Relaxed surfaces of RbMgAs (P4/nmm)

Miller indices refer to the conventional cell with roughly a = 4.5 Å, c = 7.9 Å. A slab's termination, or an adsorbate's site, needn't be the most stable one. Unless it was free, the lattice is the bulk crystal's, which may come from another functional.

A (001) slab (4 As, 4 Mg and 4 Rb atoms), relaxed in r2SCAN+rVV10:
12
Lattice="4.5083 0 0 0 4.5083 0 0 0 29.4086" pbc="T T F"
Rb 3.381 3.381 7.684
As 1.127 1.127 9.147
Mg 3.381 1.127 10.629
Mg 1.127 3.381 10.629
As 3.381 3.381 12.116
Rb 1.127 1.127 13.562
Rb 3.381 3.381 15.846
As 1.127 1.127 17.292
Mg 3.381 1.127 18.78
Mg 1.127 3.381 18.78
As 3.381 3.381 20.261
Rb 1.127 1.127 21.724

A (001) slab (6 As, 6 Mg and 6 Rb atoms), relaxed in r2SCAN+rVV10 with the first 6 atoms held:
18
Lattice="4.5083 0 0 0 4.5083 0 0 0 37.2476" pbc="T T F"
Rb 3.381 3.381 15.789
As 1.127 1.127 17.172
Mg 3.381 1.127 18.624
Mg 1.127 3.381 18.624
As 3.381 3.381 20.075
Rb 1.127 1.127 21.459
Rb 3.381 3.381 7.609
As 1.127 1.127 9.073
Mg 3.381 1.127 10.558
Mg 1.127 3.381 10.558
As 3.381 3.381 12.048
Rb 1.127 1.127 13.49
Rb 3.381 3.381 23.758
As 1.127 1.127 25.199
Mg 3.381 1.127 26.689
Mg 1.127 3.381 26.689
As 3.381 3.381 28.175
Rb 1.127 1.127 29.639
